Relaxed structures: P63/mmc Dy(0001) on Fm-3m SnTe(100)

9 cells of Dy(0001) on 5 of SnTe(100), with [1-100] along [001]; the film is strained by +1.1% and −2.7% in the plane and +0.7% along its normal. The learned potential PET-MAD placed the film on the substrate, for up to three pairs of terminations. DFT then relaxed up to 6 Å on each side of the interface, with the rest of the substrate held and the rest of the film rigid, and the same atoms of each slab alone.

The interface (Dy45Sn35Te35), relaxed in r2SCAN+rVV10:
115
Lattice="4.4811 4.4811 0 -13.4432 8.9622 0 0 0 48" pbc="T T F"
Te -2.251 2.232 7.378
Te 2.231 2.232 7.378
Te -6.732 6.713 7.378
Te -2.251 6.714 7.378
Te -6.732 11.195 7.378
Sn 0 0.02 7.482
Sn -4.481 4.501 7.482
Sn 0 4.501 7.482
Sn -8.962 8.982 7.482
Sn -4.481 8.982 7.482
Sn -2.249 2.244 10.4
Sn 2.232 2.244 10.4
Sn -6.73 6.725 10.4
Sn -2.249 6.725 10.4
Sn -6.73 11.206 10.4
Te -4.497 4.472 10.466
Te -0.016 4.472 10.466
Te 4.465 4.472 10.466
Te -8.978 8.953 10.466
Te -4.497 8.953 10.466
Sn 0 0 13.699
Te -2.24 2.24 13.699
Te 2.24 2.241 13.699
Sn -4.481 4.481 13.699
Sn 0 4.481 13.699
Te -6.722 6.722 13.699
Te -2.241 6.722 13.699
Sn -8.962 8.962 13.699
Sn -4.481 8.962 13.699
Te -6.722 11.203 13.699
Te 0 0 16.868
Sn -2.24 2.24 16.868
Sn 2.24 2.241 16.868
Te -4.481 4.481 16.868
Te 0 4.481 16.868
Sn -6.722 6.722 16.868
Sn -2.241 6.722 16.868
Te -8.962 8.962 16.868
Te -4.481 8.962 16.868
Sn -6.722 11.203 16.868
Sn 0 0 20.037
Te -2.24 2.24 20.037
Te 2.24 2.241 20.037
Sn -4.481 4.481 20.037
Sn 0 4.481 20.037
Te -6.722 6.722 20.037
Te -2.241 6.722 20.037
Sn -8.962 8.962 20.037
Sn -4.481 8.962 20.037
Te -6.722 11.203 20.037
Te -4.471 4.473 23.073
Te -0.007 4.452 23.081
Te -8.966 8.934 23.078
Te -13.424 8.956 23.069
Te -4.473 8.951 23.079
Sn -2.22 2.441 23.347
Sn 2.284 2.451 23.349
Sn -6.695 11.398 23.343
Sn -6.68 6.927 23.357
Sn -2.199 6.942 23.359
Sn -2.182 2.715 26.487
Sn 2.351 2.766 26.512
Sn -6.593 7.247 26.48
Sn -2.136 7.292 26.488
Sn -6.67 11.692 26.476
Te 0.026 0.468 26.847
Te 0.125 5.103 26.829
Te -8.801 9.515 26.834
Te -4.381 5.002 26.878
Te -4.389 9.561 26.894
Dy 2.278 5.029 29.136
Dy -8.713 11.607 29.139
Dy -6.96 5.559 29.231
Dy -0.221 7.401 29.152
Dy -6.406 9.041 29.162
Dy -1.336 4.055 29.325
Dy -3.705 6.753 29.284
Dy -9.676 7.851 29.277
Dy 1.304 1.575 29.388
Dy 0.801 3.621 32.037
Dy 4.272 4.567 32.041
Dy -5.11 5.061 32.035
Dy -1.682 6.118 32.043
Dy -7.625 7.554 32.042
Dy -4.2 8.632 32.029
Dy -10.1 10.031 32.028
Dy -6.695 11.052 32.049
Dy -2.684 2.564 32.05
Dy 1.283 1.569 34.834
Dy -1.207 4.058 34.834
Dy 2.278 5.054 34.834
Dy -7.182 5.552 34.834
Dy -3.696 6.548 34.834
Dy -0.211 7.544 34.834
Dy -9.671 8.041 34.834
Dy -6.186 9.037 34.834
Dy -8.675 11.527 34.834
Dy -2.674 2.586 37.717
Dy 0.811 3.582 37.717
Dy 4.296 4.578 37.717
Dy -5.164 5.075 37.717
Dy -1.678 6.071 37.717
Dy -7.653 7.565 37.717
Dy -4.168 8.561 37.717
Dy -10.143 10.054 37.717
Dy -6.657 11.05 37.717
Dy 1.279 1.55 40.479
Dy -1.21 4.04 40.479
Dy 2.275 5.035 40.479
Dy -7.185 5.533 40.479
Dy -3.7 6.529 40.479
Dy -0.214 7.525 40.479
Dy -9.675 8.023 40.479
Dy -6.189 9.018 40.479
Dy -8.679 11.508 40.479

The strained slab of P63/mmc Dy(0001) alone (Dy45), relaxed in r2SCAN+rVV10:
45
Lattice="4.4811 4.4811 0 -13.4432 8.9622 0 0 0 25.6" pbc="T T F"
Dy 1.242 1.509 7.24
Dy -1.247 3.998 7.242
Dy 2.237 4.993 7.237
Dy -7.223 5.492 7.237
Dy -3.737 6.488 7.238
Dy -0.252 7.484 7.236
Dy -9.712 7.982 7.241
Dy -6.226 8.977 7.237
Dy -8.717 11.466 7.237
Dy -2.695 2.555 9.975
Dy 0.791 3.551 9.977
Dy 4.277 4.547 9.975
Dy -5.184 5.046 9.975
Dy -1.698 6.041 9.976
Dy -7.673 7.535 9.976
Dy -4.187 8.531 9.975
Dy -10.162 10.024 9.977
Dy -6.677 11.019 9.975
Dy 1.259 1.535 12.806
Dy -1.231 4.024 12.806
Dy 2.255 5.02 12.806
Dy -7.205 5.518 12.806
Dy -3.72 6.514 12.806
Dy -0.235 7.509 12.806
Dy -9.695 8.007 12.806
Dy -6.21 9.003 12.806
Dy -8.699 11.493 12.806
Dy -2.698 2.552 15.69
Dy 0.787 3.548 15.69
Dy 4.272 4.543 15.69
Dy -5.188 5.041 15.69
Dy -1.702 6.037 15.69
Dy -7.677 7.531 15.69
Dy -4.192 8.527 15.69
Dy -10.167 10.02 15.69
Dy -6.681 11.016 15.69
Dy 1.255 1.516 18.452
Dy -1.234 4.005 18.452
Dy 2.251 5.001 18.452
Dy -7.209 5.499 18.452
Dy -3.724 6.495 18.452
Dy -0.238 7.491 18.452
Dy -9.698 7.989 18.452
Dy -6.213 8.984 18.452
Dy -8.703 11.474 18.452
